Relaxed structures from a DFT study of an O vacancy near the interface of amorphous Al2O3 on β-Ga2O3(-201)

They can include metastable forms and reference structures, such as a clean host or a free molecule. Learned potentials proposed many of the starting structures, and made any amorphous part.

A reaction's end (Al48Ga60H2O161), relaxed in r2SCAN:
271
Lattice="10.5862 0 0 0.3246 10.5813 0 0 0 25.3893" pbc="T T T"
Al 0.462 9.93 0.027
Ga 5.971 8.677 0.127
Ga 3.68 6.653 0.221
Ga 9.878 2.251 0.347
Ga 7.829 0.142 0.419
Ga 1.691 4.231 0.445
O 3.38 4.851 0.821
O 5.45 6.937 0.785
O 7.609 9.072 1.032
O 0.985 2.666 1.082
O 0.401 5.512 1.071
O 4.766 9.95 1.101
O 9.593 0.465 1.176
O 3.882 1.908 1.237
O 6.204 4.017 1.16
O 8.39 6.131 1.161
O 6.653 1.432 1.26
O 2.611 7.69 1.283
O 10.492 8.489 1.304
O 1.85 10.425 1.308
O 8.808 3.386 1.4
Ga 6.459 5.879 2.024
Ga 4.343 3.757 2.089
Ga 2.08 1.597 2.227
Ga 1.04 7.184 2.246
Ga 8.694 8.019 2.182
Ga 3.215 9.274 2.167
Ga 5.07 0.79 2.423
Ga 7.272 2.894 2.485
Ga 9.382 4.944 2.481
Ga 10.846 10.107 2.626
O 4.938 5.308 3.128
O 2.763 3.206 3.16
O 7.124 7.358 3.154
O 3.315 0.382 3.294
O 5.506 2.523 3.332
O 9.897 6.717 3.253
O 7.666 4.635 3.355
O 2.074 6.025 3.422
O 4.293 8.185 3.411
O 1.491 8.829 3.408
O 0.636 1.069 3.485
O 9.265 9.438 3.453
O 6.464 10.25 3.501
O 8.334 1.757 3.59
O 10.526 3.919 3.559
Ga 3.783 6.497 3.951
Ga 5.991 8.532 4.015
Ga 1.661 4.354 4.07
Ga 7.802 0.094 4.155
Ga 10.017 2.254 4.15
Ga 9.748 6.904 5.127
Ga 3.177 0.532 5.152
Ga 5.378 2.649 5.196
Ga 7.564 4.772 5.21
Ga 1.375 8.965 5.253
O 4.883 0.958 5.697
O 7.077 3.084 5.745
O 9.272 5.223 5.703
O 0.851 7.282 5.732
O 3.067 9.436 5.742
O 4.21 3.845 5.92
O 1.488 4.491 5.932
O 6.41 5.98 5.923
O 3.66 6.614 5.857
O 5.862 8.718 5.895
O 7.69 0.257 5.988
O 2.053 1.718 5.979
O 9.88 2.388 5.989
O 8.61 8.069 5.96
O 10.793 10.172 5.995
Ga 4.84 5.399 6.905
Ga 4.092 8.367 6.942
Ga 0.483 1.141 7.022
Ga 8.122 2.018 7.011
Ga 2.677 3.254 6.976
Ga 10.302 4.155 6.961
Ga 1.89 6.246 6.959
Ga 7.056 7.495 6.958
Ga 9.233 9.614 7.019
Ga 6.249 10.479 6.951
O 6.512 1.439 7.947
O 8.749 3.616 7.946
O 9.309 0.786 8.036
O 0.92 2.908 8.002
O 3.092 5.03 7.976
O 0.348 5.666 8.004
O 5.274 7.142 7.963
O 2.523 7.79 7.956
O 7.456 9.233 7.994
O 4.715 9.899 7.978
O 1.554 0.07 8.224
O 3.729 2.215 8.225
O 5.845 4.377 8.181
O 8.066 6.424 8.232
O 10.271 8.515 8.221
Ga 3.25 0.522 8.757
Ga 5.427 2.675 8.772
Ga 7.558 4.743 8.79
Ga 9.767 6.844 8.787
Ga 1.374 8.974 8.773
H 7.186 3.029 9.509
Ga 2.984 5.137 9.837
Ga 5.181 7.249 9.821
H 7.684 2.483 9.877
Ga 0.77 3.011 9.86
Ga 7.38 9.376 9.852
Ga 9.067 1.02 9.993
O 0.308 1.326 10.413
O 2.476 3.468 10.416
O 4.678 5.581 10.426
O 6.858 7.699 10.428
O 9.073 9.781 10.415
O 3.138 0.634 10.628
O 4.013 8.424 10.608
O 1.271 9.076 10.638
O 6.191 10.563 10.625
O 5.29 2.745 10.68
O 10.218 4.235 10.655
O 7.503 4.917 10.706
O 1.847 6.334 10.654
O 9.673 6.974 10.665
Ga 1.354 0.27 11.611
Ga 4.632 9.952 11.613
Ga 6.4 1.478 11.728
Ga 3.521 2.407 11.653
Ga 5.699 4.534 11.689
Ga 0.3 5.784 11.674
Ga 7.885 6.659 11.697
Ga 2.469 7.866 11.652
Ga 10.095 8.734 11.652
Ga 8.724 3.799 11.792
O 4.731 1.161 12.739
O 1.999 1.794 12.65
O 6.987 3.248 12.697
O 4.148 3.947 12.672
O 6.333 6.051 12.716
O 8.541 8.163 12.681
O 2.888 9.602 12.662
O 10.727 10.264 12.653
O 7.533 0.437 12.832
O 9.722 2.569 12.82
O 9.133 5.428 12.808
O 0.694 7.522 12.78
O 5.687 8.903 12.836
O 1.306 4.677 12.857
O 3.469 6.84 12.946
Ga 9.237 0.884 13.347
Ga 0.841 2.993 13.39
Ga 7.373 9.336 13.421
Ga 2.98 5.144 13.457
Ga 5.165 7.262 13.468
Al 2.791 9.73 14.43
Al 4.665 1.198 14.542
Al 6.9 3.368 14.529
Al 9.151 5.503 14.631
Al 0.568 7.645 14.594
O 4.447 10.139 14.943
O 6.303 1.751 14.983
O 1.299 0.246 15.147
O 8.555 3.871 15.06
O 0.202 5.978 15.124
O 9.09 0.981 15.182
O 0.74 2.913 15.217
O 5.682 4.517 15.198
O 2.168 8.235 15.157
O 2.893 5.046 15.267
O 8.018 6.681 15.327
O 5.339 7.365 15.316
O 7.266 9.491 15.258
O 3.527 2.304 15.364
O 9.989 8.754 15.399
Al 6.438 6.063 15.919
Al 1.856 1.713 16.017
Al 7.309 0.673 16.116
Al 4.069 3.892 16.101
Al 9.648 2.729 16.212
Al 5.562 9.049 16.169
Al 10.508 10.353 16.17
Al 8.464 8.297 16.436
Al 1.37 5.159 16.45
O 5.638 0.137 17.049
O 7.972 2.264 17.049
Al 2.344 8.311 16.965
O 0.111 1.375 17.124
O 10.481 4.175 17.181
O 8.723 10.204 17.237
O 1.514 6.781 17.349
O 6.75 8.086 17.343
O 3.953 9.045 17.262
O 2.651 4.167 17.431
O 6.934 5.244 17.394
O 1.041 9.458 17.453
O 2.605 1.032 17.552
O 5.097 3.512 17.661
O 9.315 7.187 17.706
Al 4.094 0.138 17.921
Al 6.979 3.398 18.089
Al 1.075 0.426 18.294
Al 8.214 5.937 18.367
Al 3.813 4.107 18.726
Al 0.334 7.415 18.696
Al 7.797 0.526 18.826
Al 10.223 4.096 18.918
O 8.469 4.245 18.982
Al 6.626 8.263 19.119
O 6.628 1.904 19.163
O 10.708 5.737 19.556
O 2.102 7.897 19.627
O 4.373 0.433 19.668
O 4.177 5.554 19.66
O 7.483 6.797 19.724
O 4.922 8.332 19.714
O 7.546 9.624 19.71
O 9.151 0.681 19.887
O 0.471 2.863 19.855
O 10.3 8.577 19.925
O 1.172 0.162 19.961
O 3.491 2.928 20.001
Al 3.608 7.167 20.118
Al 5.22 2.056 20.281
Al 1.944 3.058 20.823
Al 4.413 9.705 20.801
Al 10.532 1.266 20.908
Al 1.231 9.093 20.857
Al 9.058 9.596 20.874
O 5.819 3.71 20.968
Al 5.033 5.288 21.341
Al 0.33 5.811 21.307
Al 7.989 6.488 21.4
O 1.669 4.65 21.671
O 9.243 5.229 21.836
O 4.089 6.851 21.802
O 2.916 9.417 21.773
O 8.644 8.026 21.931
O 10.601 10.231 21.923
O 5.398 1.465 21.977
O 1.575 1.815 21.959
O 0.905 7.316 22.002
O 6.409 6.23 22.078
O 5.548 9.306 22.085
O 9.498 2.203 22.235
O 8.145 10.548 22.314
Al 6.162 0.059 22.75
Al 5.612 3.125 22.767
O 4.292 4.396 22.765
Al 5.484 7.633 22.831
Al 8.894 3.728 22.899
Al 9.261 0.64 23.219
Al 2.652 4.75 23.175
O 7.196 3.696 23.493
Al 3.104 9.402 23.564
Al 1.74 1.71 23.684
Al 0.979 7.361 23.737
Al 8.626 8.278 23.683
O 6.917 7.952 23.996
O 3.059 0.523 24.105
O 2.064 3.398 24.155
O 2.195 6.124 24.215
O 9.866 7.028 24.241
O 4.268 8.149 24.19
O 1.525 8.944 24.262
O 0.238 1.018 24.358
O 5.276 2.409 24.411
O 9.759 4.137 24.407
O 9.413 9.719 24.401
O 6.203 10.489 24.504
O 8.261 1.663 24.674
Al 4.494 0.963 25.151
Al 6.824 2.876 25.155
Al 9.584 5.645 25.3

A reaction's end (Al48Ga60H2O161), relaxed in r2SCAN:
271
Lattice="10.5862 0 0 0.3246 10.5813 0 0 0 25.3893" pbc="T T T"
Al 0.47 9.922 0.026
Ga 5.979 8.669 0.128
Ga 3.692 6.642 0.218
Ga 9.887 2.241 0.347
Ga 7.837 0.135 0.417
Ga 1.702 4.22 0.449
O 3.392 4.84 0.815
O 5.461 6.928 0.78
O 7.621 9.062 1.026
O 0.995 2.652 1.077
O 0.413 5.503 1.066
O 4.776 9.94 1.096
O 9.602 0.455 1.175
O 3.892 1.897 1.234
O 6.215 4.008 1.155
O 8.401 6.123 1.158
O 6.662 1.424 1.255
O 2.623 7.678 1.279
O 10.504 8.479 1.299
O 1.861 10.413 1.304
O 8.82 3.377 1.397
Ga 6.47 5.87 2.022
Ga 4.353 3.747 2.087
Ga 2.093 1.584 2.222
Ga 1.054 7.167 2.24
Ga 8.705 8.007 2.176
Ga 3.229 9.26 2.164
Ga 5.083 0.779 2.42
Ga 7.279 2.888 2.482
Ga 9.392 4.932 2.481
Ga 10.862 10.09 2.623
O 4.949 5.298 3.12
O 7.137 7.35 3.146
O 2.771 3.194 3.15
O 9.911 6.704 3.248
O 3.329 0.368 3.288
O 5.516 2.513 3.327
O 7.676 4.626 3.351
O 2.086 6.009 3.419
O 4.309 8.174 3.409
O 1.51 8.812 3.399
O 0.652 1.052 3.482
O 9.282 9.421 3.451
O 6.477 10.233 3.493
O 8.344 1.747 3.578
O 10.543 3.907 3.551
Ga 3.794 6.485 3.946
Ga 6.006 8.516 4.024
Ga 7.815 0.082 4.139
Ga 10.029 2.242 4.131
Ga 1.678 4.338 4.078
Ga 3.208 0.517 5.145
Ga 9.762 6.875 5.12
Ga 5.383 2.646 5.195
Ga 7.567 4.769 5.21
Ga 1.404 8.936 5.241
O 4.912 0.946 5.686
O 7.086 3.075 5.735
O 9.283 5.196 5.692
O 0.861 7.263 5.728
O 3.087 9.426 5.738
O 4.194 3.847 5.873
O 1.494 4.473 5.936
O 6.409 5.997 5.879
O 3.664 6.612 5.851
O 5.882 8.713 5.9
O 7.731 0.226 5.973
O 2.103 1.707 5.991
O 9.91 2.347 5.971
O 8.62 8.021 5.975
O 10.827 10.137 5.996
Ga 10.324 4.136 6.948
Ga 4.842 5.398 6.868
Ga 4.107 8.368 6.946
Ga 6.269 10.458 6.939
Ga 0.533 1.121 6.984
Ga 8.137 2.003 6.986
Ga 2.727 3.244 7.005
Ga 1.889 6.232 6.963
Ga 7.066 7.447 6.989
Ga 9.251 9.565 6.985
O 6.564 1.385 7.933
O 8.803 3.562 7.931
O 9.348 0.749 8.001
O 0.951 2.891 7.999
O 3.081 5.03 7.972
O 0.346 5.654 8.01
O 5.278 7.154 7.959
O 2.532 7.782 7.952
O 7.473 9.204 7.995
O 4.728 9.902 7.985
O 5.81 4.41 8.114
O 1.575 0.07 8.232
O 10.27 8.494 8.232
O 3.825 2.236 8.253
O 8.042 6.329 8.262
Ga 3.281 0.556 8.753
Ga 5.577 2.694 8.826
Ga 7.534 4.594 8.841
Ga 9.733 6.814 8.785
Ga 1.385 8.963 8.761
H 7.128 3.074 9.502
Ga 9.216 0.884 9.848
Ga 0.751 3.063 9.841
Ga 2.98 5.154 9.827
Ga 5.17 7.257 9.811
Ga 7.333 9.406 9.84
O 0.315 1.363 10.404
O 2.444 3.502 10.424
O 4.665 5.598 10.434
O 6.829 7.739 10.439
O 9.039 9.789 10.41
O 5.855 0.033 10.64
O 3.119 0.648 10.633
H 8.2 1.886 10.556
O 4 8.436 10.609
O 1.253 9.098 10.631
O 10.179 4.254 10.659
O 1.837 6.35 10.655
O 9.66 6.998 10.672
O 5.229 2.764 10.75
O 7.483 4.975 10.774
Ga 1.352 0.284 11.609
Ga 2.454 7.882 11.649
Ga 4.609 9.968 11.609
Ga 3.481 2.445 11.662
Ga 5.671 4.564 11.713
Ga 0.284 5.81 11.671
Ga 7.851 6.698 11.705
Ga 10.082 8.74 11.652
Ga 6.296 1.525 11.801
Ga 8.688 3.88 11.834
O 1.961 1.818 12.644
O 10.696 10.299 12.623
O 6.968 3.256 12.72
O 4.117 3.978 12.701
O 6.307 6.082 12.749
O 8.518 8.203 12.678
O 2.863 9.616 12.666
O 7.511 0.477 12.796
O 4.672 1.165 12.782
O 9.684 2.59 12.783
O 9.13 5.475 12.838
O 0.678 7.549 12.786
O 5.662 8.933 12.842
O 1.277 4.702 12.863
O 3.442 6.868 12.96
Ga 9.211 0.91 13.341
Ga 0.8 3.017 13.378
Ga 7.348 9.377 13.415
Ga 2.949 5.173 13.472
Ga 5.137 7.293 13.485
Al 2.768 9.741 14.435
Al 4.633 1.206 14.579
Al 6.881 3.384 14.553
Al 0.553 7.663 14.602
Al 9.139 5.531 14.652
O 6.278 1.764 14.987
O 4.418 10.145 14.962
O 1.273 0.258 15.143
O 8.541 3.895 15.059
O 0.19 6.001 15.14
O 9.067 0.993 15.173
O 0.704 2.917 15.202
O 5.662 4.533 15.214
O 2.15 8.249 15.17
O 2.868 5.065 15.281
O 7.999 6.704 15.341
O 5.316 7.385 15.332
O 7.246 9.517 15.254
O 3.498 2.322 15.38
O 9.97 8.771 15.4
Al 6.418 6.082 15.929
Al 1.824 1.727 16.018
Al 7.287 0.691 16.122
Al 4.047 3.909 16.112
Al 9.629 2.75 16.209
Al 5.541 9.066 16.18
Al 10.491 10.37 16.166
Al 8.447 8.311 16.44
Al 1.359 5.183 16.465
O 5.612 0.158 17.046
O 7.952 2.292 17.03
Al 2.327 8.329 16.98
O 0.091 1.393 17.119
O 10.474 4.188 17.182
O 8.703 10.225 17.24
O 6.739 8.108 17.349
O 3.936 9.059 17.279
O 2.64 4.187 17.445
O 6.92 5.26 17.401
O 1.5 6.799 17.359
O 1.02 9.477 17.452
O 2.58 1.046 17.553
O 5.086 3.518 17.667
O 9.303 7.199 17.71
Al 4.07 0.154 17.926
Al 6.967 3.409 18.091
Al 1.051 0.442 18.298
Al 8.207 5.945 18.371
Al 3.807 4.116 18.735
Al 0.321 7.42 18.703
Al 7.791 0.524 18.839
Al 10.216 4.1 18.92
O 8.462 4.251 18.979
Al 6.619 8.268 19.127
O 6.627 1.907 19.159
O 10.7 5.741 19.558
O 2.099 7.905 19.628
O 4.367 0.441 19.67
O 4.174 5.562 19.665
O 7.478 6.803 19.728
O 4.918 8.337 19.719
O 7.543 9.627 19.72
O 9.154 0.684 19.885
O 0.469 2.865 19.852
O 10.296 8.582 19.929
O 1.171 0.166 19.962
O 3.488 2.932 20.004
Al 3.604 7.174 20.124
Al 5.218 2.061 20.28
Al 1.94 3.059 20.824
Al 4.412 9.711 20.804
Al 10.531 1.267 20.913
Al 1.231 9.098 20.859
Al 9.058 9.595 20.883
O 5.819 3.713 20.963
Al 5.032 5.291 21.342
Al 0.328 5.811 21.31
Al 7.988 6.488 21.403
O 1.667 4.65 21.671
O 9.242 5.228 21.835
O 4.089 6.853 21.806
O 2.916 9.418 21.773
O 8.647 8.024 21.934
O 10.602 10.231 21.924
O 5.402 1.465 21.974
O 1.574 1.814 21.958
O 0.906 7.316 22.002
O 6.409 6.229 22.08
O 5.55 9.308 22.085
O 9.5 2.201 22.234
O 8.148 10.551 22.312
Al 6.166 0.06 22.748
Al 5.614 3.124 22.766
O 4.294 4.394 22.763
Al 5.486 7.634 22.832
Al 8.896 3.725 22.898
Al 9.263 0.639 23.222
Al 2.653 4.746 23.175
O 7.199 3.692 23.49
Al 3.11 9.398 23.565
Al 1.745 1.706 23.683
Al 0.986 7.356 23.737
Al 8.632 8.271 23.688
O 6.921 7.948 23.994
O 3.065 0.519 24.102
O 2.069 3.393 24.153
O 2.203 6.122 24.212
O 9.873 7.022 24.24
O 4.274 8.147 24.19
O 1.531 8.939 24.259
O 0.243 1.012 24.356
O 5.281 2.404 24.407
O 9.766 4.133 24.402
O 9.418 9.713 24.399
O 6.211 10.486 24.501
O 8.269 1.657 24.672
Al 4.501 0.956 25.148
Al 6.829 2.868 25.152
Al 9.594 5.637 25.299

A reaction's end (Al48Ga60H2O161), relaxed in r2SCAN:
271
Lattice="10.5862 0 0 0.3246 10.5813 0 0 0 25.3893" pbc="T T T"
Al 0.458 9.933 0.024
Ga 5.968 8.682 0.119
Ga 3.683 6.652 0.201
Ga 9.88 2.25 0.339
Ga 7.828 0.144 0.409
Ga 1.693 4.231 0.439
O 3.384 4.851 0.799
O 5.451 6.939 0.765
O 0.404 5.516 1.049
O 7.606 9.075 1.02
O 0.986 2.666 1.071
O 6.211 4.016 1.135
O 8.391 6.132 1.141
O 4.762 9.95 1.081
O 9.589 0.469 1.168
O 6.651 1.434 1.24
O 3.882 1.907 1.221
O 2.613 7.689 1.256
O 10.489 8.493 1.291
O 1.848 10.428 1.298
O 8.814 3.387 1.384
Ga 6.465 5.88 1.996
Ga 4.346 3.755 2.065
Ga 3.216 9.268 2.145
Ga 2.08 1.596 2.219
Ga 1.045 7.177 2.216
Ga 8.695 8.023 2.172
Ga 5.068 0.788 2.4
Ga 7.269 2.9 2.459
Ga 9.385 4.947 2.457
Ga 10.845 10.111 2.624
O 2.77 3.205 3.14
O 4.953 5.297 3.099
O 7.129 7.352 3.134
O 9.905 6.711 3.24
O 3.322 0.375 3.283
O 5.51 2.517 3.314
O 7.675 4.632 3.339
O 2.076 6.028 3.412
O 4.29 8.185 3.402
O 1.506 8.82 3.372
O 9.257 9.445 3.44
O 0.631 1.08 3.474
O 10.528 3.936 3.548
O 6.45 10.249 3.487
O 8.322 1.769 3.572
Ga 3.8 6.48 3.926
Ga 5.996 8.523 3.996
Ga 7.786 0.107 4.125
Ga 10.003 2.274 4.118
Ga 1.67 4.35 4.053
Ga 3.227 0.504 5.139
Ga 9.776 6.855 5.113
Ga 5.391 2.642 5.173
Ga 7.572 4.762 5.188
Ga 1.42 8.92 5.205
O 4.916 0.955 5.727
O 9.274 5.193 5.737
O 7.082 3.08 5.755
O 3.692 6.583 5.833
O 0.86 7.273 5.756
O 3.078 9.429 5.769
O 4.234 3.821 5.939
O 1.497 4.466 5.926
O 6.435 5.957 5.944
O 5.887 8.71 5.888
O 10.822 10.143 5.898
O 7.689 0.266 5.972
O 2.094 1.692 5.97
O 9.87 2.394 5.973
O 8.637 8.031 5.952
Ga 0.514 1.123 6.873
Ga 4.874 5.365 6.921
Ga 1.927 6.18 6.907
Ga 4.16 8.331 6.889
Ga 9.251 9.585 6.876
Ga 8.113 2.028 7.011
Ga 2.691 3.239 6.98
Ga 10.294 4.139 6.999
Ga 7.074 7.484 6.962
Ga 6.267 10.485 6.985
O 9.378 0.721 7.906
O 2.635 7.678 7.937
O 6.582 1.441 8.049
O 0.905 2.879 7.996
O 3.117 4.989 7.97
O 0.361 5.679 8.016
O 5.317 7.12 7.958
O 7.488 9.251 7.99
O 4.706 9.887 7.993
O 8.74 3.545 8.058
O 3.706 2.181 8.245
O 5.895 4.326 8.229
O 8.103 6.451 8.249
O 1.443 0.034 8.307
O 10.313 8.633 8.311
Ga 3.208 0.493 8.782
Ga 5.397 2.642 8.78
Ga 7.588 4.78 8.793
Ga 9.801 6.889 8.811
Ga 1.547 8.802 8.784
Ga 9.986 0.098 9.5
Ga 0.704 3.047 9.845
Ga 2.944 5.177 9.824
Ga 5.148 7.297 9.809
Ga 7.349 9.46 9.842
H 8.039 2.118 10.049
O 2.42 3.507 10.423
O 4.637 5.629 10.425
O 6.827 7.768 10.435
O 0.275 1.359 10.489
O 9.037 9.845 10.501
H 8.372 1.786 10.631
O 1.804 6.407 10.639
O 3.942 8.469 10.594
O 1.184 9.173 10.621
O 5.844 0.052 10.667
O 3.103 0.676 10.667
O 5.351 2.786 10.676
O 10.169 4.266 10.684
O 7.463 4.862 10.693
O 9.634 7.019 10.703
Ga 4.599 9.97 11.605
Ga 1.355 0.323 11.726
Ga 3.451 2.463 11.663
Ga 5.665 4.574 11.66
Ga 0.279 5.817 11.669
Ga 7.84 6.729 11.699
Ga 2.437 7.894 11.703
Ga 10.048 8.742 11.763
Ga 6.254 1.534 11.852
Ga 8.685 3.913 11.874
O 1.958 1.853 12.703
O 6.963 3.266 12.729
O 4.122 3.979 12.662
O 6.312 6.081 12.704
O 8.488 8.209 12.732
O 2.849 9.621 12.697
O 10.707 10.288 12.713
O 7.508 0.499 12.795
O 4.638 1.21 12.794
O 9.671 2.596 12.785
O 9.097 5.504 12.844
O 0.678 7.564 12.816
O 5.642 8.942 12.846
O 1.274 4.725 12.869
O 3.449 6.865 12.967
Ga 9.204 0.921 13.361
Ga 0.775 3.052 13.403
Ga 7.32 9.406 13.431
Ga 2.958 5.167 13.473
Ga 5.149 7.287 13.484
Al 2.763 9.749 14.473
Al 4.614 1.233 14.597
Al 6.865 3.404 14.559
Al 0.548 7.672 14.639
Al 9.116 5.553 14.666
O 6.263 1.783 14.992
O 4.415 10.166 14.971
O 8.527 3.912 15.065
O 10.758 6.007 15.149
O 1.268 0.273 15.165
O 9.051 1.012 15.193
O 0.686 2.941 15.224
O 5.646 4.556 15.218
O 2.146 8.257 15.197
O 2.857 5.072 15.283
O 5.307 7.401 15.333
O 7.23 9.542 15.268
O 3.481 2.343 15.398
O 7.98 6.721 15.357
O 9.959 8.782 15.421
Al 1.808 1.747 16.035
Al 6.401 6.102 15.95
Al 7.271 0.71 16.135
Al 4.033 3.928 16.125
Al 9.61 2.765 16.224
Al 5.53 9.084 16.188
Al 10.477 10.385 16.183
Al 1.339 5.188 16.471
Al 8.433 8.328 16.454
O 7.934 2.311 17.039
Al 2.315 8.339 17.012
O 5.599 0.177 17.056
O 0.076 1.409 17.133
O 10.451 4.204 17.194
O 8.687 10.238 17.25
O 3.924 9.077 17.284
O 6.905 5.271 17.413
O 1.477 6.807 17.361
O 6.722 8.121 17.354
O 2.622 4.2 17.452
O 1.007 9.492 17.465
O 2.566 1.065 17.567
O 5.07 3.533 17.674
O 9.285 7.211 17.718
Al 4.056 0.172 17.933
Al 6.951 3.422 18.105
Al 1.037 0.458 18.308
Al 8.194 5.953 18.381
Al 3.79 4.129 18.741
Al 0.302 7.428 18.706
Al 7.776 0.536 18.848
Al 10.199 4.111 18.931
O 8.445 4.261 18.993
Al 6.605 8.28 19.133
O 6.613 1.916 19.164
O 10.684 5.753 19.562
O 2.09 7.921 19.614
O 4.352 0.455 19.674
O 4.159 5.577 19.662
O 7.462 6.815 19.733
O 4.903 8.35 19.717
O 7.529 9.637 19.724
O 9.145 0.693 19.885
O 0.456 2.874 19.852
O 10.284 8.593 19.93
O 1.161 0.176 19.969
O 3.472 2.943 20.007
Al 3.589 7.187 20.124
Al 5.201 2.073 20.28
Al 1.925 3.07 20.825
Al 4.399 9.723 20.804
Al 10.521 1.276 20.916
Al 1.218 9.107 20.86
Al 9.047 9.605 20.884
O 5.804 3.727 20.953
Al 5.019 5.305 21.339
Al 0.314 5.825 21.312
Al 7.975 6.499 21.406
O 1.653 4.662 21.667
O 9.229 5.24 21.832
O 4.077 6.865 21.803
O 2.904 9.425 21.77
O 8.636 8.035 21.931
O 10.591 10.239 21.924
O 5.391 1.478 21.969
O 1.56 1.824 21.956
O 0.899 7.332 21.993
O 6.395 6.239 22.08
O 5.541 9.319 22.078
O 9.488 2.21 22.227
O 8.138 10.562 22.307
Al 6.156 0.072 22.741
Al 5.602 3.137 22.758
O 4.281 4.405 22.755
Al 5.475 7.647 22.828
Al 8.885 3.734 22.89
Al 9.25 0.651 23.22
Al 2.642 4.756 23.169
O 7.188 3.701 23.477
Al 3.097 9.409 23.561
Al 1.734 1.716 23.681
Al 0.977 7.371 23.73
Al 8.621 8.283 23.685
O 6.912 7.961 23.987
O 3.054 0.53 24.092
O 2.059 3.402 24.144
O 2.191 6.134 24.199
O 9.864 7.035 24.228
O 4.263 8.161 24.18
O 1.518 8.953 24.253
O 0.232 1.024 24.351
O 5.269 2.416 24.397
O 9.757 4.143 24.389
O 9.406 9.725 24.395
O 6.2 10.498 24.491
O 8.26 1.666 24.659
Al 4.491 0.967 25.135
Al 6.821 2.874 25.136
Al 9.585 5.647 25.282
